Relaxed point defects in Bi4Cu4S9 (Pnma)

Each is one defect in a periodic cell, named by the atoms that it adds and removes. Nearby atoms may have rearranged, and its site needn't be the most stable one. Unless it was free, the lattice is the bulk crystal's, which may come from another functional.

Cu in place of one S atom (Bi48Cu49S107, charge +1), loosely relaxed in r2SCAN:
204
Lattice="0 0 -11.6162 0 -11.7712 0 -31.8959 0 0" pbc="T T T"
S -24.302 -4.912 -11.523
S -24.452 -8.907 -11.406
S -24.451 -0.918 -11.417
Cu -22.25 -8.83 -10.77
Cu -22.145 -4.907 -10.81
Cu -22.251 -0.983 -10.771
Cu -16.457 -8.828 -10.678
S -4.557 -8.822 -10.69
Cu -16.457 -4.905 -10.679
S -4.551 -4.898 -10.69
Cu -16.458 -0.98 -10.677
S -4.556 -0.975 -10.691
Cu -27.791 -10.786 -10.485
S -11.044 -10.789 -10.485
S -11.044 -6.864 -10.486
S -11.044 -2.941 -10.486
Bi -13.083 -8.825 -10.424
Bi -13.082 -4.9 -10.425
Bi -13.083 -0.976 -10.423
S -18.7 -8.842 -10.329
S -0.94 -8.847 -10.281
Cu -27.553 -6.59 -10.298
S -18.699 -4.91 -10.328
S -0.894 -4.903 -10.285
Cu -27.531 -3.237 -10.33
S -18.701 -0.978 -10.33
S -0.934 -0.956 -10.278
Cu -26.257 -1.109 -10.153
Bi -31.026 -10.785 -10.108
S -15.307 -10.791 -10.094
Cu -26.25 -8.702 -10.118
Bi -30.993 -6.856 -10.136
S -15.31 -6.867 -10.095
Bi -30.99 -2.943 -10.13
S -15.312 -2.943 -10.096
Bi -7.024 -8.82 -9.905
Bi -7.02 -4.895 -9.911
Bi -7.023 -0.971 -9.905
Cu -25.546 -4.898 -9.689
S -28.549 -0.996 -9.663
S -28.537 -8.811 -9.648
S -28.854 -4.9 -9.6
S -21.83 -10.792 -9.545
S -21.823 -6.866 -9.546
S -21.825 -2.947 -9.548
Cu -25.864 -10.799 -8.918
Bi -3.448 -10.78 -8.897
Bi -3.445 -6.857 -8.889
Bi -3.444 -2.93 -8.887
S -9.902 -10.796 -8.687
S -25.76 -6.874 -8.698
S -9.903 -6.872 -8.687
S -25.765 -2.915 -8.713
S -9.902 -2.949 -8.687
Bi -19.403 -10.797 -8.505
Bi -19.397 -6.878 -8.501
Bi -19.4 -2.946 -8.501
S -5.846 -10.789 -7.825
S -12.86 -8.83 -7.765
S -5.838 -6.865 -7.82
S -12.862 -4.906 -7.765
S -5.837 -2.941 -7.82
S -12.86 -0.982 -7.765
Cu -9.76 -8.835 -7.635
Cu -9.758 -4.911 -7.636
Cu -9.76 -0.988 -7.635
Bi -22.985 -8.828 -7.469
Bi -22.951 -4.907 -7.504
Bi -22.988 -0.983 -7.472
S -31.151 -6.883 -7.359
S -31.148 -2.917 -7.358
S -31.15 -10.783 -7.337
Bi -15.08 -10.794 -7.315
Bi -15.078 -6.872 -7.321
Bi -15.079 -2.943 -7.322
Cu -11.633 -10.79 -7.124
S -16.933 -8.831 -7.145
S -2.68 -8.819 -7.078
Cu -11.633 -6.866 -7.125
S -16.928 -4.907 -7.149
S -2.676 -4.895 -7.084
Cu -11.633 -2.943 -7.124
S -16.934 -0.983 -7.145
S -2.678 -0.97 -7.077
S -26.765 -10.795 -6.953
Bi -28.789 -0.913 -6.952
Bi -28.786 -8.922 -6.931
S -26.913 -6.828 -6.925
Bi -29.049 -4.92 -6.907
S -26.922 -2.985 -6.94
Cu -0.433 -8.833 -6.768
Cu -0.416 -4.907 -6.808
Cu -0.429 -0.967 -6.771
S -20.527 -8.826 -6.712
S -20.491 -4.906 -6.713
S -20.531 -0.986 -6.71
Cu -6.218 -8.827 -6.571
Cu -6.217 -4.904 -6.571
Cu -6.218 -0.981 -6.571
S -8.389 -8.824 -5.893
S -8.388 -4.902 -5.894
S -8.389 -0.979 -5.892
S -23.434 -10.79 -5.65
S -23.453 -6.863 -5.676
S -23.467 -2.948 -5.682
Cu -25.603 -10.792 -4.958
Cu -25.62 -6.87 -5.019
Cu -25.634 -2.945 -5.033
Cu -31.44 -10.792 -4.906
S -11.383 -10.787 -4.881
Cu -31.368 -6.868 -4.928
S -11.383 -6.863 -4.881
Cu -31.366 -2.946 -4.927
S -11.383 -2.94 -4.881
S -4.896 -8.83 -4.685
S -4.896 -4.901 -4.685
S -4.896 -0.975 -4.685
Bi -2.863 -10.786 -4.635
S -29.12 -6.863 -4.573
Bi -2.868 -6.869 -4.639
S -29.117 -2.953 -4.572
Bi -2.867 -2.933 -4.639
S -29.193 -10.791 -4.53
S -15.002 -10.788 -4.456
Cu -20.283 -8.831 -4.468
S -15.01 -6.866 -4.454
Cu -20.271 -4.903 -4.47
S -15.01 -2.939 -4.455
Cu -20.299 -0.983 -4.465
Bi -16.85 -8.827 -4.293
S -0.626 -8.812 -4.302
Bi -16.85 -4.9 -4.3
S -0.609 -4.905 -4.325
Bi -16.852 -0.976 -4.292
S -0.623 -0.999 -4.303
Bi -8.926 -10.785 -4.093
Bi -8.925 -6.86 -4.093
Bi -8.925 -2.938 -4.093
Cu -22.055 -6.866 -3.955
Cu -22.037 -10.783 -3.929
Cu -22.111 -2.936 -3.93
S -19.114 -10.793 -3.804
S -26.019 -8.807 -3.772
S -19.086 -6.878 -3.82
S -19.091 -2.929 -3.821
S -26.013 -1.004 -3.76
S -25.967 -4.903 -3.717
Bi -12.501 -8.821 -3.079
Bi -12.502 -4.896 -3.077
Bi -12.501 -0.972 -3.078
S -22.045 -8.816 -2.853
S -6.03 -8.835 -2.879
S -22.012 -4.905 -2.878
S -6.031 -4.91 -2.88
S -6.029 -0.986 -2.88
S -22.051 -0.978 -2.848
Bi -28.452 -8.832 -2.74
Bi -28.413 -4.908 -2.709
Bi -28.449 -0.986 -2.741
S -3.066 -10.791 -1.968
S -10.091 -8.827 -2.02
S -3.068 -6.867 -1.971
S -10.093 -4.904 -2.019
S -3.068 -2.944 -1.972
S -10.091 -0.98 -2.02
Cu -6.189 -10.797 -1.831
Cu -6.189 -6.872 -1.833
Cu -6.188 -2.949 -1.833
Bi -24.824 -10.804 -1.728
Bi -24.85 -6.893 -1.673
Bi -24.84 -2.954 -1.69
Bi -0.859 -8.83 -1.551
Bi -0.849 -4.904 -1.589
Bi -0.855 -0.981 -1.553
S -16.636 -8.833 -1.512
S -16.64 -4.904 -1.514
S -16.634 -0.973 -1.512
S -30.9 -6.863 -1.368
S -30.898 -2.947 -1.367
S -30.903 -10.79 -1.349
S -13.231 -10.783 -1.265
Cu -4.312 -8.829 -1.32
S -13.24 -6.86 -1.266
Cu -4.312 -4.905 -1.32
S -13.24 -2.937 -1.266
Cu -4.311 -0.981 -1.32
Bi -18.836 -6.881 -1.165
Bi -18.836 -2.947 -1.167
S -27.327 -10.791 -1.067
Bi -18.866 -10.8 -1.146
S -20.917 -8.824 -1.051
S -20.854 -4.907 -1.096
S -20.918 -0.995 -1.049
Cu -15.476 -10.79 -0.937
Cu -15.488 -6.868 -0.945
S -27.321 -6.848 -0.916
S -27.315 -2.958 -0.933
Cu -15.488 -2.942 -0.946
Cu -9.73 -10.789 -0.759
Cu -9.729 -6.865 -0.76
Cu -9.729 -2.942 -0.759
S -7.554 -10.785 -0.084
S -7.553 -6.86 -0.086
S -7.553 -2.937 -0.086

Cu in place of one S atom (Bi48Cu49S107, charge -1), loosely relaxed in r2SCAN:
204
Lattice="0 0 -11.6162 0 -11.7712 0 -31.8959 0 0" pbc="T T T"
S -24.326 -4.884 -11.525
S -24.441 -0.956 -11.47
Cu -22.136 -8.825 -10.887
Cu -22.158 -4.905 -10.861
Cu -22.249 -0.984 -10.86
Cu -16.46 -8.828 -10.684
S -4.551 -8.826 -10.688
Cu -16.456 -4.904 -10.683
S -4.551 -4.899 -10.686
Cu -16.456 -0.98 -10.683
S -4.552 -0.976 -10.687
S -11.04 -10.789 -10.488
S -11.039 -6.865 -10.489
S -11.039 -2.941 -10.488
S -18.703 -8.836 -10.377
Bi -13.085 -8.824 -10.421
S -18.697 -4.901 -10.381
Bi -13.083 -4.899 -10.421
S -18.699 -1.005 -10.392
Bi -13.086 -0.978 -10.421
Cu -27.457 -10.593 -10.276
Cu -27.505 -6.873 -10.295
S -0.903 -4.865 -10.259
Cu -27.585 -3.039 -10.298
S -0.916 -8.844 -10.223
S -0.922 -0.974 -10.23
S -15.298 -10.791 -10.103
Bi -30.972 -6.874 -10.055
S -15.299 -6.869 -10.103
Bi -30.96 -2.934 -10.057
S -15.294 -2.944 -10.102
Bi -30.924 -10.776 -10.032
Cu -26.124 -0.921 -9.962
Cu -25.581 -8.808 -9.854
Bi -7.006 -8.823 -9.901
Bi -7.005 -4.897 -9.9
Bi -7.006 -0.976 -9.896
Cu -25.607 -4.858 -9.716
S -21.836 -10.778 -9.615
S -28.734 -8.811 -9.595
S -21.828 -6.861 -9.621
S -28.77 -4.931 -9.633
S -21.827 -2.934 -9.62
S -28.568 -0.891 -9.627
Bi -3.426 -10.784 -8.883
Bi -3.426 -6.857 -8.88
Bi -3.423 -2.935 -8.883
S -9.898 -10.796 -8.691
S -25.807 -6.859 -8.743
S -9.897 -6.872 -8.691
S -25.809 -2.866 -8.721
S -9.897 -2.948 -8.691
Bi -19.427 -2.939 -8.571
Bi -19.441 -10.764 -8.481
Cu -25.701 -10.717 -8.506
Bi -19.455 -6.91 -8.505
S -5.845 -10.79 -7.827
S -12.85 -8.831 -7.769
S -5.84 -6.864 -7.827
S -12.847 -4.906 -7.77
S -5.842 -2.942 -7.83
S -12.85 -0.983 -7.768
Bi -23.204 -9.021 -7.736
Cu -9.764 -8.834 -7.635
Cu -9.765 -4.911 -7.635
Bi -23.072 -1.042 -7.552
Cu -9.765 -0.987 -7.635
Bi -23.01 -4.997 -7.513
S -31.216 -10.779 -7.279
Bi -15.076 -10.798 -7.315
S -31.215 -6.865 -7.318
Bi -15.078 -6.87 -7.316
S -31.218 -2.943 -7.327
Bi -15.081 -2.95 -7.313
S -16.915 -8.831 -7.164
S -16.925 -4.908 -7.16
S -16.926 -0.988 -7.162
Cu -11.632 -10.79 -7.128
S -2.719 -8.815 -7.065
Cu -11.632 -6.866 -7.129
S -2.711 -4.897 -7.074
Cu -11.632 -2.943 -7.128
S -2.703 -0.975 -7.067
Bi -29.031 -4.962 -6.968
Bi -28.872 -8.974 -6.856
S -26.955 -6.893 -6.937
S -26.95 -2.975 -6.934
Bi -28.866 -0.959 -6.891
S -20.56 -8.861 -6.813
S -20.529 -4.918 -6.759
Cu -0.453 -4.905 -6.764
S -20.572 -0.979 -6.788
S -26.979 -10.877 -6.732
Cu -0.478 -8.828 -6.726
Cu -0.457 -0.983 -6.712
Cu -6.217 -8.826 -6.573
Cu -6.216 -4.903 -6.571
Cu -6.217 -0.981 -6.572
S -8.389 -8.825 -5.896
S -8.389 -4.903 -5.897
S -8.39 -0.978 -5.895
S -23.527 -6.953 -5.785
S -23.535 -10.828 -5.741
S -23.501 -2.974 -5.729
Cu -25.667 -6.862 -5.049
Cu -25.667 -2.945 -5.044
Cu -25.678 -10.795 -4.86
S -11.374 -10.789 -4.886
Cu -31.383 -6.866 -4.874
S -11.374 -6.865 -4.887
Cu -31.382 -2.943 -4.874
S -11.374 -2.943 -4.887
Cu -31.546 -10.789 -4.839
S -4.908 -8.825 -4.678
S -4.909 -4.9 -4.676
S -4.907 -0.979 -4.679
Bi -2.86 -10.791 -4.594
Cu -20.25 -8.829 -4.586
Bi -2.862 -6.863 -4.598
Bi -2.855 -2.935 -4.598
Cu -20.281 -0.98 -4.556
S -14.971 -10.792 -4.478
S -29.147 -6.881 -4.537
S -14.981 -6.865 -4.473
Cu -20.259 -4.903 -4.522
S -29.148 -2.921 -4.527
S -14.973 -2.944 -4.475
S -29.325 -10.783 -4.4
Bi -16.832 -8.829 -4.302
S -0.68 -8.789 -4.255
Bi -16.84 -4.899 -4.298
S -0.639 -4.903 -4.284
Bi -16.839 -0.985 -4.292
S -0.679 -1.016 -4.253
Cu -22.067 -10.781 -4.076
Bi -8.916 -10.785 -4.093
Cu -22.141 -6.865 -4.058
Bi -8.915 -6.86 -4.093
Bi -8.915 -2.938 -4.093
Cu -22.132 -2.933 -3.985
S -19.042 -10.802 -3.873
S -19.03 -6.872 -3.876
S -19.048 -2.93 -3.864
S -26.041 -4.896 -3.812
S -26.035 -8.793 -3.745
S -26.039 -1.023 -3.729
Bi -12.496 -8.822 -3.093
Bi -12.497 -4.9 -3.092
Bi -12.495 -0.975 -3.093
S -21.97 -8.823 -2.993
S -21.989 -4.913 -2.966
S -22.009 -0.959 -2.958
S -6.053 -8.833 -2.883
S -6.056 -4.91 -2.882
S -6.051 -0.987 -2.883
Bi -28.42 -4.909 -2.719
Bi -28.458 -0.983 -2.671
Bi -28.452 -8.831 -2.646
S -10.086 -8.828 -2.027
S -10.086 -4.904 -2.026
S -10.085 -0.98 -2.028
S -3.098 -10.79 -1.946
S -3.095 -6.864 -1.947
S -3.093 -2.947 -1.946
Cu -6.184 -10.796 -1.828
Cu -6.184 -6.872 -1.827
Bi -24.834 -6.806 -1.771
Cu -6.183 -2.949 -1.827
Bi -24.838 -10.767 -1.722
Bi -24.846 -2.898 -1.687
S -16.599 -8.833 -1.529
Bi -0.861 -8.825 -1.453
S -16.597 -4.9 -1.529
Bi -0.845 -4.898 -1.496
S -16.59 -0.983 -1.53
Bi -0.864 -0.983 -1.437
S -30.924 -10.787 -1.272
S -13.21 -10.786 -1.276
Cu -4.316 -8.829 -1.321
S -30.916 -6.873 -1.326
S -13.216 -6.864 -1.275
Cu -4.314 -4.906 -1.32
S -30.917 -2.934 -1.333
S -13.207 -2.939 -1.275
Cu -4.315 -0.981 -1.32
Bi -18.832 -10.806 -1.188
S -20.842 -8.831 -1.185
Bi -18.821 -6.871 -1.196
S -20.861 -4.919 -1.15
Bi -18.842 -2.944 -1.158
S -20.902 -0.975 -1.135
S -27.3 -10.758 -0.934
Cu -15.454 -10.793 -0.935
Cu -15.461 -6.866 -0.937
S -27.287 -6.839 -0.922
S -27.317 -2.971 -0.918
Cu -15.45 -2.942 -0.933
Cu -9.727 -10.789 -0.76
Cu -9.726 -6.866 -0.76
Cu -9.726 -2.941 -0.76
S -7.552 -10.788 -0.08
S -7.552 -6.863 -0.08
S -7.551 -2.939 -0.079
S -24.275 -8.763 -0.017

Cu in place of one S atom (Bi48Cu49S107, charge -3), loosely relaxed in r2SCAN:
204
Lattice="0 0 -11.6162 0 -11.7712 0 -31.8959 0 0" pbc="T T T"
S -24.307 -8.813 -11.508
S -24.32 -4.893 -11.499
S -24.309 -0.972 -11.505
Cu -16.372 -8.812 -10.856
Cu -22.124 -8.799 -10.823
Cu -22.144 -4.893 -10.78
Cu -22.131 -0.968 -10.811
S -4.576 -8.826 -10.686
Cu -16.394 -4.909 -10.675
S -4.577 -4.905 -10.686
Cu -16.37 -0.997 -10.677
S -4.577 -0.977 -10.686
S -11.036 -10.795 -10.539
S -11.025 -6.886 -10.537
S -11.005 -2.948 -10.549
Bi -13.141 -8.831 -10.415
Bi -13.072 -4.917 -10.435
Bi -13.092 -0.988 -10.435
Cu -27.583 -10.788 -10.298
S -0.972 -8.817 -10.273
S -18.624 -8.746 -10.299
Cu -27.586 -6.863 -10.298
S -18.639 -4.878 -10.279
S -0.971 -4.893 -10.272
Cu -27.583 -2.939 -10.297
S -18.618 -1.008 -10.286
S -0.974 -0.97 -10.272
Bi -31.02 -10.782 -10.104
S -15.257 -10.794 -10.082
Bi -31.02 -6.857 -10.106
S -15.252 -2.963 -10.058
Bi -31.019 -2.932 -10.106
S -15.229 -6.86 -10.031
Bi -7.075 -8.81 -9.899
Bi -7.076 -4.888 -9.905
Bi -7.078 -0.965 -9.903
Cu -25.711 -8.813 -9.792
Cu -25.709 -4.888 -9.782
Cu -25.704 -0.969 -9.786
S -21.768 -10.757 -9.558
S -28.81 -8.819 -9.647
S -28.809 -4.89 -9.646
S -28.808 -0.968 -9.647
S -21.766 -6.837 -9.542
S -21.762 -2.914 -9.541
Bi -3.478 -10.786 -8.908
Bi -3.477 -6.862 -8.906
Bi -3.48 -2.94 -8.907
S -9.864 -10.811 -8.758
S -9.849 -6.887 -8.76
S -9.82 -2.96 -8.777
S -25.864 -10.775 -8.741
Bi -19.25 -10.748 -8.669
S -25.868 -6.849 -8.739
S -25.86 -2.927 -8.734
Bi -19.279 -6.826 -8.52
Bi -19.3 -2.946 -8.5
S -5.858 -10.791 -7.826
S -12.791 -8.855 -7.767
S -5.857 -6.867 -7.825
S -12.745 -4.923 -7.804
S -5.863 -2.943 -7.828
S -12.769 -1.006 -7.806
Cu -9.757 -8.847 -7.673
Cu -9.774 -4.922 -7.66
Cu -9.765 -1.007 -7.665
Bi -23.032 -8.764 -7.568
Bi -22.907 -4.846 -7.494
Bi -22.978 -0.937 -7.532
S -31.244 -10.786 -7.323
S -31.242 -6.861 -7.323
S -31.242 -2.936 -7.323
Bi -15.071 -10.808 -7.171
Cu -11.569 -10.811 -7.152
Cu -11.571 -6.889 -7.158
Bi -14.957 -3.026 -7.224
Cu -11.562 -2.952 -7.182
S -2.728 -8.821 -7.075
Bi -15.068 -7.004 -7.141
S -16.862 -4.953 -7.12
S -2.728 -4.896 -7.076
S -16.861 -1.059 -7.122
S -2.731 -0.976 -7.076
S -16.892 -8.884 -7.024
Bi -29.023 -8.813 -6.975
Bi -29.024 -4.886 -6.978
Bi -29.019 -0.962 -6.975
S -26.984 -10.778 -6.926
S -26.995 -6.857 -6.928
S -26.986 -2.931 -6.924
Cu -0.489 -8.826 -6.748
S -20.613 -8.718 -6.746
S -20.508 -4.864 -6.66
Cu -0.49 -4.901 -6.748
S -20.56 -0.987 -6.681
Cu -0.494 -0.978 -6.747
Cu -6.228 -8.826 -6.564
Cu -6.23 -4.902 -6.566
Cu -6.229 -0.978 -6.564
S -8.393 -8.851 -5.915
S -8.397 -4.927 -5.914
S -8.394 -1.007 -5.911
Cu -20.232 -10.723 -5.773
S -23.483 -10.738 -5.697
S -23.52 -6.824 -5.708
S -23.496 -2.887 -5.687
Cu -25.654 -10.785 -5.042
Cu -25.674 -6.859 -5.045
Cu -25.664 -2.938 -5.044
Cu -31.385 -10.787 -4.866
S -11.367 -10.815 -4.912
Cu -31.385 -6.865 -4.867
S -11.377 -6.906 -4.924
S -11.366 -2.969 -4.934
Cu -31.385 -2.94 -4.867
S -4.901 -8.826 -4.681
S -4.9 -4.902 -4.683
S -4.9 -0.978 -4.681
Bi -2.87 -10.792 -4.639
Bi -2.87 -6.87 -4.639
Bi -2.869 -2.945 -4.64
S -14.685 -11.122 -4.502
S -29.145 -10.778 -4.532
Cu -20.454 -8.526 -4.481
S -29.145 -6.857 -4.53
S -14.726 -3.208 -4.49
S -29.146 -2.928 -4.531
S -14.824 -6.872 -4.439
Cu -20.341 -4.82 -4.401
Cu -20.226 -0.961 -4.38
S -0.634 -8.823 -4.285
Bi -16.642 -5.063 -4.284
S -0.633 -4.899 -4.286
Bi -16.762 -0.988 -4.316
S -0.634 -0.974 -4.285
Bi -8.943 -10.83 -4.102
Bi -18.247 -10.137 -4.149
Bi -8.961 -6.878 -4.098
Bi -8.958 -2.978 -4.068
Cu -21.993 -10.697 -3.981
Cu -22.226 -6.75 -3.889
S -19.142 -6.724 -3.858
Cu -22.133 -2.842 -3.92
S -26.017 -8.811 -3.775
S -26.022 -4.886 -3.774
S -19.126 -2.901 -3.823
S -26.016 -0.962 -3.773
Bi -12.616 -4.918 -3.214
Bi -12.594 -0.967 -3.194
Bi -12.606 -8.838 -3.098
S -6.024 -8.832 -2.867
S -6.023 -4.91 -2.869
S -6.024 -0.985 -2.868
S -22.053 -8.75 -2.833
S -22.089 -4.798 -2.807
S -22.011 -0.878 -2.84
Bi -28.406 -8.809 -2.7
Bi -28.408 -4.882 -2.693
Bi -28.404 -0.962 -2.697
S -10.118 -8.837 -2.077
S -10.063 -4.909 -2.107
S -10.054 -0.977 -2.095
S -3.073 -10.79 -1.964
S -3.073 -6.867 -1.964
S -3.074 -2.942 -1.964
Cu -6.189 -10.795 -1.821
Cu -6.188 -6.871 -1.822
Cu -6.182 -2.948 -1.823
Bi -24.795 -10.784 -1.703
Bi -24.808 -6.855 -1.7
Bi -24.793 -2.94 -1.701
S -16.582 -8.747 -1.554
Bi -0.87 -8.823 -1.515
S -16.575 -4.889 -1.486
Bi -0.871 -4.899 -1.515
S -16.564 -1.001 -1.483
Bi -0.87 -0.974 -1.514
S -30.907 -10.787 -1.335
S -13.228 -10.806 -1.316
Bi -18.66 -10.734 -1.255
Cu -4.308 -8.827 -1.313
S -30.91 -6.864 -1.335
Bi -18.731 -6.884 -1.31
S -13.191 -6.886 -1.296
Cu -4.307 -4.904 -1.314
S -13.181 -2.978 -1.306
S -30.91 -2.94 -1.336
Cu -4.308 -0.979 -1.313
Bi -18.825 -2.893 -1.244
S -20.823 -8.809 -1.099
S -20.871 -4.867 -1.07
S -20.834 -0.916 -1.078
Cu -15.483 -10.747 -0.951
S -27.29 -10.774 -0.919
S -27.309 -6.85 -0.919
S -27.3 -2.924 -0.921
Cu -15.403 -2.941 -0.872
Cu -9.728 -2.941 -0.852
Cu -9.739 -10.789 -0.834
Cu -15.422 -6.855 -0.844
Cu -9.74 -6.868 -0.847
S -7.567 -10.778 -0.089
S -7.569 -6.864 -0.093
S -7.557 -2.937 -0.093

Cu in place of one S atom (Bi48Cu49S107, charge -2, atomic moments summing to 0.8 μB), loosely relaxed in r2SCAN:
204
Lattice="0 0 -11.6162 0 -11.7712 0 -31.8959 0 0" pbc="T T T"
S -24.318 -8.809 -11.503
S -24.326 -4.886 -11.493
S -24.314 -0.97 -11.501
Cu -16.379 -8.812 -10.86
Cu -22.133 -8.774 -10.818
Cu -22.147 -4.845 -10.776
Cu -22.135 -0.959 -10.812
S -4.567 -8.827 -10.688
Cu -16.383 -4.907 -10.7
S -4.567 -4.907 -10.689
Cu -16.369 -0.997 -10.666
S -4.569 -0.98 -10.689
S -11.031 -10.806 -10.528
S -11.018 -6.89 -10.534
S -11.006 -2.96 -10.537
Bi -13.116 -8.849 -10.411
Bi -13.057 -4.931 -10.432
Bi -13.073 -1.009 -10.437
Cu -27.583 -10.784 -10.291
S -0.971 -8.823 -10.27
S -18.624 -8.728 -10.31
Cu -27.587 -6.86 -10.291
S -18.632 -4.862 -10.291
S -0.97 -4.899 -10.27
Cu -27.583 -2.935 -10.291
S -18.614 -1.008 -10.288
S -0.971 -0.975 -10.27
Bi -31.019 -10.782 -10.105
S -15.268 -10.785 -10.118
Bi -31.019 -6.858 -10.107
S -15.243 -6.877 -10.086
S -15.252 -2.967 -10.065
Bi -31.018 -2.933 -10.108
Bi -7.054 -8.817 -9.9
Bi -7.056 -4.894 -9.907
Bi -7.058 -0.973 -9.904
Cu -25.718 -8.804 -9.784
Cu -25.714 -4.879 -9.773
Cu -25.71 -0.96 -9.779
S -21.766 -10.745 -9.564
S -28.804 -8.814 -9.645
S -28.805 -4.886 -9.645
S -28.803 -0.964 -9.644
S -21.768 -6.812 -9.545
S -21.755 -2.886 -9.518
Bi -3.466 -10.789 -8.904
Bi -3.464 -6.865 -8.903
Bi -3.465 -2.942 -8.904
S -9.85 -6.903 -8.752
S -9.828 -2.969 -8.763
S -25.857 -10.766 -8.729
S -9.861 -10.822 -8.746
Bi -19.252 -10.733 -8.692
S -25.865 -6.84 -8.726
S -25.856 -2.919 -8.725
Bi -19.285 -6.803 -8.519
Bi -19.281 -2.954 -8.506
S -5.853 -10.8 -7.827
S -12.797 -8.871 -7.761
S -5.852 -6.875 -7.826
S -12.76 -4.933 -7.802
S -5.856 -2.953 -7.829
S -12.788 -1.021 -7.804
Cu -9.759 -8.863 -7.661
Cu -9.767 -4.934 -7.663
Cu -9.762 -1.017 -7.66
Bi -23.055 -8.731 -7.569
Bi -22.921 -4.828 -7.491
Bi -22.987 -0.916 -7.525
S -31.242 -10.786 -7.322
S -31.241 -6.862 -7.322
Bi -14.967 -3.022 -7.261
S -31.241 -2.936 -7.322
Bi -15.086 -10.802 -7.198
Cu -11.567 -10.838 -7.152
Bi -15.078 -7.014 -7.171
Cu -11.567 -6.902 -7.159
Cu -11.564 -2.961 -7.166
S -2.725 -8.824 -7.073
S -16.872 -4.957 -7.141
S -2.725 -4.899 -7.074
S -16.865 -1.068 -7.099
S -2.728 -0.977 -7.074
S -16.908 -8.889 -7.004
Bi -29.027 -8.811 -6.979
Bi -29.028 -4.886 -6.98
Bi -29.023 -0.963 -6.978
S -26.987 -10.781 -6.922
S -26.995 -6.858 -6.919
S -26.988 -2.934 -6.92
S -20.631 -8.684 -6.756
Cu -0.488 -8.826 -6.744
S -20.511 -4.853 -6.661
Cu -0.487 -4.901 -6.745
S -20.549 -0.962 -6.686
Cu -0.492 -0.978 -6.743
Cu -6.221 -8.833 -6.568
Cu -6.226 -4.91 -6.569
Cu -6.221 -0.987 -6.568
S -8.385 -8.849 -5.911
S -8.394 -4.925 -5.915
S -8.386 -1.004 -5.912
Cu -20.327 -10.696 -5.794
S -23.494 -10.72 -5.694
S -23.527 -6.81 -5.707
S -23.503 -2.873 -5.692
Cu -25.664 -10.785 -5.036
Cu -25.685 -6.857 -5.033
Cu -25.671 -2.935 -5.039
Cu -31.386 -10.787 -4.866
S -11.345 -10.823 -4.912
Cu -31.387 -6.864 -4.866
S -11.361 -6.898 -4.923
S -11.359 -2.968 -4.925
Cu -31.388 -2.939 -4.866
S -4.899 -8.83 -4.681
S -4.9 -4.906 -4.685
S -4.898 -0.982 -4.682
Bi -2.867 -10.794 -4.633
Bi -2.868 -6.871 -4.635
Bi -2.867 -2.947 -4.634
S -14.635 -11.097 -4.537
S -29.147 -10.778 -4.529
Cu -20.424 -8.533 -4.481
S -29.147 -6.856 -4.525
S -14.804 -6.852 -4.482
S -14.787 -3.169 -4.482
S -29.149 -2.928 -4.527
Cu -20.333 -4.808 -4.397
Cu -20.294 -1.004 -4.422
S -0.635 -8.822 -4.282
Bi -16.658 -5.082 -4.321
S -0.633 -4.898 -4.283
Bi -16.62 -1.002 -4.289
S -0.635 -0.973 -4.283
Bi -8.916 -10.83 -4.101
Bi -18.324 -10.248 -4.133
Bi -8.936 -6.888 -4.102
Bi -8.931 -2.979 -4.085
Cu -22.042 -10.69 -3.958
Cu -22.225 -6.75 -3.898
S -19.148 -6.732 -3.857
Cu -22.162 -2.851 -3.909
S -26.023 -8.812 -3.764
S -26.028 -4.883 -3.769
S -19.091 -2.874 -3.844
S -26.022 -0.959 -3.766
Bi -12.569 -4.933 -3.188
Bi -12.529 -0.97 -3.172
Bi -12.565 -8.845 -3.114
S -6.025 -8.834 -2.87
S -6.024 -4.91 -2.874
S -6.025 -0.988 -2.871
S -22.002 -0.882 -2.85
S -22.056 -8.739 -2.836
S -22.076 -4.8 -2.809
Bi -28.42 -8.807 -2.702
Bi -28.425 -4.88 -2.695
Bi -28.417 -0.96 -2.702
S -10.1 -8.851 -2.073
S -10.067 -4.926 -2.093
S -10.039 -0.99 -2.077
S -3.074 -10.79 -1.964
S -3.074 -6.867 -1.965
S -3.075 -2.943 -1.964
Cu -6.183 -10.796 -1.821
Cu -6.182 -6.871 -1.823
Cu -6.179 -2.949 -1.823
Bi -24.823 -10.777 -1.689
Bi -24.832 -6.848 -1.689
Bi -24.824 -2.936 -1.689
S -16.63 -8.759 -1.606
Bi -0.871 -8.823 -1.513
S -16.583 -4.902 -1.509
Bi -0.873 -4.899 -1.514
S -16.539 -0.997 -1.477
Bi -0.871 -0.974 -1.513
S -30.911 -10.788 -1.337
S -13.229 -10.792 -1.319
Cu -4.307 -8.827 -1.316
S -30.914 -6.865 -1.338
Bi -18.753 -6.866 -1.3
S -13.19 -6.893 -1.314
Cu -4.305 -4.904 -1.317
S -13.176 -2.983 -1.298
S -30.914 -2.941 -1.338
Bi -18.808 -2.891 -1.261
Cu -4.305 -0.979 -1.316
Bi -18.707 -10.732 -1.194
S -20.835 -8.803 -1.095
S -20.868 -4.849 -1.063
S -20.831 -0.924 -1.078
S -27.305 -10.77 -0.911
Cu -15.487 -10.704 -0.947
Cu -15.427 -6.866 -0.894
S -27.323 -6.843 -0.911
S -27.317 -2.921 -0.913
Cu -15.403 -2.946 -0.882
Cu -9.734 -10.797 -0.813
Cu -9.728 -6.88 -0.841
Cu -9.722 -2.956 -0.843
S -7.561 -10.78 -0.087
S -7.558 -6.865 -0.091
S -7.551 -2.941 -0.09
